Relaxed structures from a DFT study of interstitial O near the interface of amorphous HfO2 on amorphous In3GaZn2O8

They can include metastable forms and reference structures, such as a clean host or a free molecule. Learned potentials proposed many of the starting structures, and made any amorphous part.

A periodic cell (Ga10Hf40In30O161Zn20, charge +2), relaxed in r2SCAN:
261
Lattice="11 0 0 0 11 0 0 0 26.6804" pbc="T T T"
O 7.926 0.959 0.014
O 4.368 5.745 0.332
In 1.74 9.267 0.291
O 5.086 0.034 0.558
O 3.486 8.264 0.739
Ga 0.844 4.095 0.763
O 10.52 5.406 0.923
In 9.642 1.841 0.964
Zn 5.034 1.911 1.093
O 0.417 7.791 1.157
O 7.003 5.32 1.43
Zn 6.927 7.414 1.449
O 7.442 9.63 1.492
O 8.868 7.346 1.626
In 9.649 9.392 1.807
O 0.582 2.63 1.933
O 0.723 10.209 1.944
In 1.869 0.961 2.04
O 1.948 5.052 2.013
In 4.85 9.506 1.972
In 3.664 6.503 2.107
Zn 7.207 0.435 2.166
In 8.887 5.252 2.324
O 3.561 2.169 2.429
Ga 0.742 6.458 2.433
O 9.227 0.403 2.484
O 6.407 2.273 2.518
Zn 5.938 4.128 2.461
O 9.129 3.19 2.765
O 5.391 7.611 2.771
O 3.142 10.412 2.977
Zn 3.019 3.801 3.312
O 2.135 7.325 3.325
O 4.597 5.014 3.474
O 5.82 10.713 3.518
O 10.517 5.88 3.679
Zn 4.292 0.878 3.81
In 1.571 9.234 3.755
Zn 7.749 2.369 3.946
O 10.287 9.077 3.905
In 10.979 3.406 3.97
O 0.699 1.281 4.241
O 7.886 5.607 4.221
In 9.966 0.118 4.514
In 9.235 7.363 4.644
In 5.76 6.561 4.65
O 1.851 3.874 4.833
O 7.271 8.053 4.929
O 8.024 0.659 4.953
In 6.646 9.925 5.305
O 3.524 1.378 5.455
O 9.783 3.632 5.648
O 7.054 3.046 5.658
O 3.866 6.872 5.743
Ga 8.087 4.611 5.809
O 1.878 9.188 5.82
In 1.551 1.304 6.197
In 2.615 5.236 6.211
O 6.272 5.405 6.313
O 4.744 9.703 6.327
O 10.705 0.075 6.514
O 9.89 7.956 6.52
Ga 3.4 8.427 6.589
Zn 5.488 3.533 6.798
Ga 4.249 0.412 6.854
In 7.638 1.397 6.95
Zn 0.3 9.195 6.942
O 7.448 10.334 7.205
O 5.566 1.554 7.407
O 8.761 5.338 7.404
O 1.002 5.528 7.443
O 3.814 4.133 7.459
In 10.53 3.986 7.67
O 2.715 0.357 7.845
O 0.84 2.303 7.92
Ga 9.105 7.086 7.884
O 9.062 2.292 8.096
Zn 6.463 5.98 8.098
O 2.974 8.069 8.397
In 10.331 0.577 8.564
O 7.509 7.569 8.716
O 6.354 3.994 8.75
O 0.506 9.732 8.845
Zn 1.37 6.665 8.963
In 7.024 9.702 9.112
O 10.358 6.996 9.232
Zn 5.412 1.299 9.414
Zn 2.099 2.009 9.365
In 2.616 9.911 9.432
In 4.354 4.398 9.504
O 4.935 10.369 9.583
O 7.27 1.105 9.739
O 5.324 6.344 9.67
O 9.057 10.011 9.731
In 8.005 3.292 9.765
O 10.008 4.215 9.775
O 3.982 2.414 9.903
O 2.675 5.59 10.13
Ga 10.491 8.761 10.219
O 10.429 1.195 10.529
In 3.749 7.324 10.57
O 2.288 0.479 10.725
Ga 9.751 5.876 10.737
O 1.277 7.855 10.653
In 6.983 7.025 10.929
O 1.613 2.951 11.144
O 7.958 5.22 11.142
O 6.561 9.047 11.186
In 8.55 0.525 11.296
O 9.132 7.635 11.28
O 3.458 9.108 11.51
Ga 5.061 10.122 11.549
In 10.581 3.022 11.648
O 8.466 2.659 11.78
Zn 0.765 0.371 11.861
In 3.534 1.928 11.955
In 2.015 4.789 12.001
O 10.834 9.649 11.998
O 4.013 4.049 12.113
O 10.83 5.213 12.112
O 5.388 0.864 12.247
O 5.215 6.769 12.359
In 1.369 8.298 12.695
Zn 8.012 4.204 12.902
In 9.172 8.745 13.075
O 8.085 10.64 13.098
O 10.731 1.414 13.155
Ga 4.94 5.155 13.217
O 2.182 6.398 13.343
O 2.537 0.934 13.534
Zn 5.949 8.094 13.598
O 5.131 9.822 13.642
O 1.125 3.786 13.84
O 6.361 4.184 13.805
O 10.7 7.502 13.858
O 7.736 7.562 13.92
Hf 6.298 0.405 14.25
Hf 10.989 5.556 14.281
O 9.237 4.507 14.363
Zn 3.323 10.334 14.371
O 2.232 8.743 14.55
Zn 9.69 0.625 14.674
Hf 1.125 1.96 14.687
O 4.307 5.402 14.975
O 5.201 1.954 15.097
Hf 2.885 6.856 15.269
O 0.395 10.877 15.376
O 7.987 0.477 15.453
O 5.65 7.825 15.537
Zn 8.246 6.788 15.568
O 10.362 2.361 15.673
Hf 5.796 3.955 15.778
O 1.429 5.646 15.844
O 4.379 8.175 16.023
O 5.711 10.727 16.134
O 2.417 2.367 16.193
O 9.971 5.977 16.174
O 3.015 10.733 16.308
O 7.464 2.885 16.403
Hf 9.264 3.896 16.412
O 6.937 5.503 16.401
Hf 1.289 9.72 16.736
Hf 4.282 1.218 16.833
O 2.17 7.768 17.073
O 7.724 7.983 17.111
O 4.572 3.462 17.313
Hf 5.909 9.022 17.291
Hf 7.806 1.025 17.371
O 10.701 8.302 17.436
O 0.112 4.121 17.578
Hf 0.556 6.407 17.595
O 9.476 10.753 17.723
Hf 2.032 3.366 17.872
O 8.669 4.738 18.198
O 5.924 1.331 18.278
O 9.24 2.161 18.274
Hf 7.112 6.078 18.372
Hf 9.05 8.869 18.433
O 5.373 7.47 18.496
O 1.27 10.691 18.518
O 4.508 9.984 18.597
O 7.219 10.114 18.551
O 3.349 1.917 18.667
O 2.17 5.214 18.701
O 0.898 2.2 19.127
Hf 10.491 0.627 19.277
O 6.015 4.812 19.299
Hf 5.212 3.036 19.431
Hf 10.094 3.743 19.447
O 10.721 5.95 19.504
O 8.356 7.233 19.554
Hf 3.762 8.258 19.581
O 1.635 7.827 19.832
Hf 2.499 0.738 20.119
O 10.035 9.548 20.078
Hf 5.924 10.829 20.084
O 6.814 2.39 20.476
Hf 1.586 5.852 20.619
O 4.504 1.108 20.748
O 9.822 2.021 20.733
O 8.699 4.551 20.705
O 3.724 6.561 20.665
O 2.761 9.822 20.854
O 0.643 0.261 21.042
O 5.115 9.101 20.983
O 0.483 4.069 21.059
O 4.338 3.732 21.157
Hf 9.338 6.379 21.174
Hf 0.749 9.137 21.244
O 7.353 10.692 21.422
O 2.306 2.003 21.74
O 0.148 7.037 21.888
Hf 7.516 3.46 21.958
Hf 0.323 2.213 22.113
O 8.07 7.639 22.123
Hf 4.444 5.525 22.262
O 6.463 5.199 22.398
O 2.298 5.68 22.526
Hf 4.156 2.199 22.679
Hf 3.92 9.205 22.696
Hf 8.243 9.552 22.691
O 10.254 9.428 22.841
O 1.992 8.608 22.889
O 8.92 5.397 23.084
O 4.218 0.105 23.166
O 6.216 2.376 23.253
O 8.908 2.641 23.288
O 4.829 7.409 23.305
O 4.05 4.078 23.642
O 0.617 0.708 23.757
O 0.455 3.291 23.848
Hf 7.306 6.593 23.813
Hf 1.374 6.879 23.829
O 7.308 8.66 24.288
O 8.634 10.941 24.295
O 3.23 1.89 24.606
Hf 9.737 4.233 24.57
Hf 7.532 1.728 24.695
Hf 10.536 10.269 24.724
O 10.966 5.925 24.928
O 3.791 9.244 24.898
O 6.154 0.206 24.953
O 5.788 5.81 25
O 2.833 6.317 25.056
Hf 4.149 0.174 25.311
Hf 1.188 1.916 25.301
O 0.607 8.516 25.275
O 8.067 3.51 25.529
O 8.445 6.251 25.504
Hf 3.865 4.317 25.611
Hf 4.514 7.388 25.598
Hf 7.308 9.889 26.074
O 10.864 0.58 26.244
O 10.613 3.137 26.219
O 9.312 9.154 26.242
O 5.314 3.147 26.348
O 2.181 3.532 26.316
Zn 6.768 4.696 26.309
Hf 10.068 7.125 26.365
O 2.402 0.33 26.546
O 6.063 8.301 26.579

A periodic cell (Ga10Hf40In30O161Zn20), relaxed in r2SCAN:
261
Lattice="11 0 0 0 11 0 0 0 26.6804" pbc="T T T"
O 4.33 5.785 0.337
In 1.71 9.283 0.255
O 5.048 0.059 0.535
O 3.453 8.291 0.736
Ga 0.824 4.111 0.753
O 10.496 5.421 0.918
In 9.62 1.862 0.961
Zn 5.042 1.921 1.099
O 0.397 7.812 1.137
O 6.994 5.335 1.425
Zn 6.893 7.422 1.419
O 7.398 9.676 1.476
O 8.841 7.365 1.595
In 9.586 9.416 1.794
O 0.564 2.64 1.922
In 4.848 9.529 1.95
O 0.667 10.25 1.885
In 1.864 0.983 1.971
O 1.931 5.078 1.987
In 3.643 6.538 2.126
Zn 7.196 0.461 2.228
In 8.868 5.277 2.339
O 3.545 2.191 2.417
Zn 5.919 4.145 2.442
Ga 0.716 6.475 2.41
O 9.206 0.431 2.485
O 6.404 2.303 2.526
O 9.119 3.213 2.766
O 5.376 7.635 2.761
O 3.105 10.437 2.913
Zn 3.011 3.829 3.294
O 2.093 7.365 3.304
O 4.593 5.036 3.458
O 5.768 10.742 3.514
O 10.494 5.923 3.669
In 1.499 9.28 3.661
Zn 4.225 0.883 3.809
O 10.235 9.1 3.884
Zn 7.729 2.441 3.983
In 10.976 3.398 3.984
O 7.878 5.61 4.248
O 0.657 1.282 4.255
In 9.914 0.135 4.513
In 5.775 6.572 4.653
In 9.227 7.376 4.664
O 1.84 3.95 4.787
O 7.278 8.099 4.855
O 7.98 0.696 4.961
In 6.617 9.949 5.272
O 3.462 1.359 5.461
O 9.772 3.638 5.642
O 3.825 6.891 5.616
O 7.03 3.09 5.706
O 1.823 9.346 5.709
Ga 8.074 4.643 5.872
In 1.51 1.135 6.205
In 2.606 5.255 6.219
O 4.713 9.705 6.262
O 6.316 5.521 6.372
Ga 3.326 8.462 6.417
O 10.635 0.011 6.512
O 9.909 7.893 6.554
Ga 4.223 0.401 6.845
Zn 5.482 3.588 6.875
In 7.586 1.403 6.983
Zn 0.318 9.146 6.951
O 7.384 10.326 7.186
O 5.521 1.545 7.407
O 3.817 4.229 7.508
O 8.825 5.271 7.475
O 0.995 5.503 7.459
In 10.577 3.938 7.665
O 2.708 0.268 7.865
O 0.838 2.21 7.919
Ga 9.181 6.999 7.944
O 9.059 2.297 8.078
O 2.786 8.072 8.127
Zn 6.324 6.056 8.186
In 10.301 0.573 8.543
O 7.563 7.504 8.736
O 6.316 4.08 8.811
Zn 1.532 6.677 8.946
O 0.435 9.703 8.859
In 6.96 9.572 9.04
O 10.479 7.027 9.309
Zn 5.366 1.211 9.396
Zn 2.122 1.876 9.356
In 2.595 9.74 9.428
In 4.313 4.406 9.579
O 8.96 10.034 9.646
O 4.907 10.256 9.621
O 7.231 1.214 9.684
In 8.009 3.337 9.748
O 10.055 4.186 9.79
O 5.239 6.462 9.823
O 3.971 2.363 9.878
O 2.657 5.565 10.212
Ga 10.32 8.809 10.165
O 10.401 1.121 10.524
O 1.748 8.029 10.646
O 2.325 0.331 10.736
Ga 9.8 5.846 10.752
In 6.977 7.006 11.025
O 8.004 5.208 11.131
In 3.72 7.219 11.135
O 6.701 9.068 11.149
In 8.456 0.532 11.218
O 1.645 2.838 11.157
O 9.117 7.607 11.273
In 10.615 2.937 11.637
Ga 5.212 10.075 11.574
Zn 0.742 0.275 11.802
O 8.506 2.643 11.762
In 3.569 1.808 11.931
O 10.81 9.537 11.914
O 4.081 3.972 12.027
In 2.044 4.675 12.049
O 3.702 9.136 12.049
O 10.883 5.184 12.13
O 5.476 0.811 12.239
O 5.366 6.72 12.524
In 1.301 8.219 12.718
Zn 8.107 4.199 12.873
O 8.153 10.669 13.037
In 9.106 8.739 13.06
O 10.897 1.381 13.172
Ga 4.962 5.041 13.194
O 2.523 6.452 13.156
O 2.723 0.866 13.621
O 6.445 4.134 13.714
O 10.666 7.407 13.798
O 1.22 3.781 13.862
O 5.464 9.812 13.888
O 7.74 7.54 13.97
Zn 5.89 7.921 14.038
Zn 3.456 10.067 14.007
Hf 6.435 0.457 14.251
Hf 10.992 5.482 14.316
O 9.281 4.42 14.382
O 2.17 8.635 14.57
Zn 9.859 0.65 14.727
Hf 1.283 1.917 14.719
O 4.298 5.209 14.927
O 5.233 2.014 15.033
Hf 3.071 6.883 15.295
O 8.146 0.386 15.404
O 0.552 10.851 15.404
Zn 8.324 6.803 15.601
O 10.547 2.368 15.72
Hf 5.899 3.972 15.678
O 4.867 7.797 15.683
O 1.466 5.721 15.791
O 2.537 2.531 16.223
O 9.989 5.93 16.189
O 3.577 9.82 16.199
O 7.524 2.789 16.306
O 6.963 5.52 16.334
O 5.931 10.981 16.305
Hf 9.294 3.808 16.429
O 2.986 0.123 16.546
Hf 1.421 9.636 16.715
Hf 4.489 1.476 16.881
O 7.562 8.053 16.992
Hf 5.614 9.046 17.133
O 2.319 7.676 17.166
Hf 7.784 0.912 17.323
O 4.853 3.485 17.333
O 10.749 8.304 17.353
O 0.081 4.135 17.645
Hf 0.6 6.407 17.581
O 9.468 10.72 17.677
Hf 1.961 3.361 17.918
O 9.236 2.122 18.245
O 8.579 4.684 18.188
Hf 7.044 6.097 18.302
Hf 8.982 8.852 18.315
O 5.992 1.378 18.416
O 5.28 7.517 18.437
O 7.18 10.07 18.526
O 1.277 10.582 18.537
O 4.444 10 18.629
O 3.409 2.078 18.729
O 2.163 5.208 18.71
O 0.917 2.087 19.088
Hf 10.485 0.577 19.238
Hf 9.978 3.718 19.445
O 5.956 4.958 19.379
Hf 5.277 3.12 19.495
O 10.678 5.967 19.491
O 8.309 7.234 19.459
Hf 3.693 8.225 19.558
O 1.575 7.803 19.816
Hf 2.521 0.727 20.048
O 9.988 9.499 20.004
Hf 5.9 10.765 20.044
O 6.85 2.57 20.564
Hf 1.523 5.83 20.618
O 9.826 1.978 20.703
O 8.702 4.582 20.748
O 3.655 6.561 20.678
O 4.53 1.095 20.754
O 2.741 9.803 20.839
O 0.64 0.235 21.008
O 0.486 4.02 20.989
O 5.086 9.057 20.979
Hf 9.288 6.429 21.113
O 4.305 3.751 21.191
Hf 0.71 9.138 21.195
O 7.323 10.724 21.405
O 2.307 1.965 21.698
O 0.088 7.025 21.887
Hf 0.328 2.186 22.064
Hf 7.494 3.585 22.068
O 8.024 7.665 22.096
Hf 4.377 5.541 22.279
O 6.393 5.283 22.423
O 2.23 5.669 22.532
Hf 4.147 2.195 22.659
Hf 3.877 9.213 22.663
Hf 8.206 9.579 22.665
O 10.216 9.45 22.802
O 1.942 8.608 22.859
O 8.839 5.399 23.099
O 4.214 0.099 23.155
O 6.186 2.426 23.294
O 8.9 2.649 23.302
O 4.761 7.431 23.322
O 0.604 0.707 23.726
O 4.006 4.087 23.658
O 0.437 3.29 23.807
Hf 7.259 6.644 23.821
Hf 1.326 6.896 23.817
O 7.268 8.701 24.267
O 8.609 10.96 24.269
Hf 9.728 4.235 24.55
O 3.197 1.881 24.575
Hf 7.521 1.745 24.697
Hf 10.503 10.287 24.692
O 6.13 0.232 24.946
O 10.916 5.942 24.915
O 3.712 9.264 24.898
O 5.747 5.84 25.008
O 2.782 6.335 25.055
Hf 4.121 0.184 25.292
Hf 1.163 1.931 25.266
O 0.564 8.533 25.251
O 8.046 3.549 25.512
O 8.388 6.322 25.513
Hf 3.843 4.35 25.622
Hf 4.461 7.418 25.599
Hf 7.277 9.921 26.076
O 10.829 0.608 26.202
O 10.596 3.158 26.203
O 9.28 9.185 26.228
O 2.16 3.534 26.304
Zn 6.753 4.729 26.299
O 5.286 3.187 26.371
Hf 10.025 7.148 26.364
O 2.366 0.353 26.522
O 6.021 8.332 26.557
O 7.915 0.997 26.668

A periodic cell (Ga10Hf40In30O161Zn20, charge -1, net moment 1 μB), relaxed in r2SCAN:
261
Lattice="11 0 0 0 11 0 0 0 26.6804" pbc="T T T"
O 4.328 5.742 0.326
In 1.711 9.251 0.25
O 5.038 0.025 0.52
Ga 0.826 4.089 0.74
O 3.456 8.263 0.732
In 9.61 1.843 0.947
O 10.498 5.4 0.916
Zn 5.054 1.889 1.081
O 0.386 7.794 1.127
O 6.993 5.307 1.43
Zn 6.893 7.397 1.415
O 7.399 9.653 1.472
O 8.839 7.344 1.589
In 9.6 9.393 1.788
O 0.573 2.619 1.913
O 0.69 10.219 1.894
In 1.872 0.959 1.976
O 1.93 5.056 1.98
In 4.857 9.51 1.951
In 3.649 6.511 2.11
Zn 7.207 0.432 2.244
In 8.873 5.267 2.343
O 3.558 2.167 2.413
Ga 0.72 6.46 2.401
O 9.221 0.409 2.474
O 6.413 2.285 2.513
Zn 5.916 4.127 2.458
O 9.132 3.201 2.763
O 5.377 7.613 2.758
O 3.122 10.418 2.928
Zn 3.02 3.805 3.289
O 2.102 7.342 3.294
O 4.592 5.027 3.47
O 5.785 10.72 3.527
O 10.499 5.925 3.665
In 1.527 9.255 3.69
Zn 4.242 0.863 3.822
O 10.256 9.094 3.883
Zn 7.737 2.441 3.973
In 10.994 3.389 3.98
O 7.884 5.625 4.241
O 0.69 1.276 4.25
In 9.94 0.132 4.509
In 5.775 6.59 4.662
In 9.237 7.381 4.671
O 1.857 3.952 4.788
O 8.006 0.706 4.948
O 7.285 8.113 4.854
In 6.644 9.962 5.31
O 3.502 1.358 5.477
O 9.797 3.666 5.636
O 7.058 3.108 5.691
O 3.842 6.927 5.655
O 1.849 9.317 5.743
Ga 8.092 4.663 5.865
In 1.545 1.147 6.215
In 2.629 5.27 6.211
O 4.748 9.724 6.305
O 6.329 5.537 6.372
O 10.659 0.044 6.51
O 9.908 7.938 6.549
Ga 3.359 8.484 6.506
Ga 4.265 0.424 6.892
Zn 5.511 3.599 6.887
In 7.643 1.434 6.977
Zn 0.327 9.175 6.973
O 7.474 10.355 7.195
O 5.578 1.575 7.403
O 3.844 4.26 7.507
O 8.838 5.319 7.453
O 1.028 5.546 7.452
In 10.602 3.987 7.658
O 2.737 0.287 7.878
O 0.875 2.262 7.9
Ga 9.171 7.057 7.948
O 9.105 2.339 8.079
Zn 6.357 6.086 8.182
O 2.857 8.098 8.239
In 10.343 0.586 8.564
O 7.563 7.57 8.75
O 6.354 4.088 8.802
O 0.522 9.766 8.843
Zn 1.502 6.727 8.964
In 7.061 9.698 9.098
Zn 2.151 1.923 9.33
O 10.457 7.033 9.276
Zn 5.442 1.302 9.422
In 2.663 9.784 9.521
In 4.33 4.453 9.578
O 4.994 10.368 9.586
O 7.315 1.191 9.672
In 8.052 3.387 9.74
O 9.094 10.043 9.728
O 3.994 2.416 9.838
O 10.088 4.256 9.788
O 5.298 6.443 9.827
O 2.665 5.664 10.223
Ga 10.561 8.811 10.258
O 10.48 1.218 10.513
O 2.329 0.449 10.717
O 1.39 8.055 10.705
Ga 9.854 5.923 10.782
In 7.058 7.091 10.993
In 3.782 7.199 11.123
In 8.568 0.592 11.241
O 1.7 2.967 11.19
O 8.052 5.282 11.161
O 6.699 9.123 11.173
O 9.222 7.684 11.324
In 10.649 3.052 11.592
O 3.594 9.164 11.62
Ga 5.19 10.137 11.572
O 8.528 2.714 11.731
Zn 0.811 0.403 11.878
In 3.571 1.901 11.906
O 4.151 4.077 11.932
In 2.1 4.789 12.118
O 10.866 9.704 12.085
O 5.451 0.906 12.207
O 10.941 5.256 12.16
O 5.465 6.78 12.515
In 1.392 8.347 12.821
Zn 8.122 4.224 12.907
O 8.105 10.751 13.034
O 10.82 1.526 13.149
Ga 5.128 5.051 13.111
In 9.176 8.847 13.086
O 2.609 6.599 13.171
O 2.586 0.97 13.542
O 5.245 9.891 13.703
O 6.466 4.036 13.777
O 1.284 3.918 13.949
O 10.739 7.516 13.883
O 7.768 7.735 14.021
Zn 5.913 8.074 13.98
Hf 6.366 0.487 14.239
Zn 3.391 10.359 14.344
O 9.325 4.58 14.352
Hf 0.053 5.594 14.383
Zn 9.773 0.736 14.684
Hf 1.169 2.033 14.709
O 4.296 5.218 14.736
O 2.313 8.704 14.735
O 5.161 1.96 15.076
O 8.082 0.399 15.399
Hf 3.262 6.895 15.411
O 0.485 10.922 15.37
Zn 8.42 6.826 15.524
O 10.411 2.439 15.657
O 4.979 7.968 15.686
Hf 5.786 4.024 15.787
O 1.564 5.889 15.876
O 2.446 2.401 16.242
O 7.341 5.316 16.194
O 10.065 5.982 16.245
O 5.867 10.822 16.213
O 3.114 10.741 16.282
O 7.447 2.762 16.377
Hf 9.166 3.916 16.409
Hf 1.389 9.721 16.655
Hf 4.357 1.233 16.855
O 5.061 5.642 17.01
O 7.608 7.957 16.994
Hf 5.804 8.995 17.244
Hf 7.775 0.921 17.321
O 4.715 3.304 17.37
O 2.57 7.838 17.355
O 10.811 8.287 17.373
O 0.096 4.109 17.601
Hf 0.65 6.416 17.665
O 9.468 10.663 17.661
Hf 1.962 3.305 17.93
O 8.581 4.632 18.236
Hf 6.942 5.997 18.202
O 9.215 2.051 18.277
Hf 9.016 8.778 18.319
O 5.952 1.264 18.369
O 7.22 10.02 18.54
O 1.286 10.647 18.472
O 5.394 7.58 18.607
O 4.441 9.988 18.561
O 3.335 1.899 18.698
O 2.16 5.162 18.744
O 0.857 2.103 19.12
Hf 10.46 0.537 19.231
Hf 10.001 3.661 19.419
O 5.999 4.804 19.376
O 8.271 7.153 19.421
Hf 3.571 8.189 19.354
Hf 5.225 2.99 19.453
O 10.648 5.877 19.496
O 1.441 7.713 19.747
O 9.976 9.441 20.001
Hf 2.494 0.645 20.07
Hf 5.914 10.74 20.066
O 6.805 2.435 20.544
Hf 1.488 5.778 20.641
O 4.505 1.057 20.749
O 9.807 1.919 20.718
O 3.592 6.612 20.656
O 2.705 9.683 20.746
O 8.719 4.486 20.768
O 0.624 0.159 20.999
O 0.478 3.975 21.019
O 5.104 9.119 20.991
O 4.251 3.705 21.139
Hf 9.234 6.363 21.068
Hf 0.673 9.053 21.19
O 7.379 10.716 21.388
O 2.281 1.908 21.702
O 0.044 6.972 21.88
Hf 7.457 3.501 22.012
Hf 0.306 2.139 22.059
O 8 7.627 22.078
Hf 4.367 5.51 22.191
O 6.376 5.224 22.379
O 2.228 5.637 22.535
Hf 4.119 2.163 22.644
Hf 3.881 9.147 22.598
Hf 8.19 9.535 22.659
O 1.927 8.557 22.83
O 10.197 9.405 22.807
O 4.154 0.048 23.132
O 8.812 5.371 23.1
O 6.154 2.376 23.282
O 8.855 2.614 23.294
O 4.764 7.373 23.294
O 4.007 4.074 23.617
O 0.592 0.67 23.727
O 0.404 3.246 23.803
Hf 7.237 6.598 23.793
Hf 1.319 6.863 23.817
O 7.251 8.657 24.265
O 8.589 10.924 24.271
Hf 9.699 4.205 24.531
O 3.192 1.86 24.565
Hf 7.494 1.717 24.691
Hf 10.487 10.255 24.69
O 6.11 0.19 24.928
O 10.902 5.907 24.908
O 3.712 9.212 24.879
O 5.74 5.795 24.999
O 2.771 6.311 25.059
O 0.557 8.503 25.244
Hf 4.102 0.136 25.262
Hf 1.15 1.905 25.262
O 8.04 3.511 25.521
O 8.371 6.292 25.508
Hf 3.85 4.314 25.586
Hf 4.461 7.382 25.583
Hf 7.265 9.891 26.069
O 10.818 0.58 26.201
O 10.59 3.136 26.2
O 9.272 9.155 26.224
O 5.289 3.147 26.341
O 2.157 3.517 26.281
Zn 6.752 4.706 26.302
Hf 10.01 7.115 26.353
O 2.359 0.32 26.508
O 6.015 8.298 26.56
O 7.9 0.966 26.661
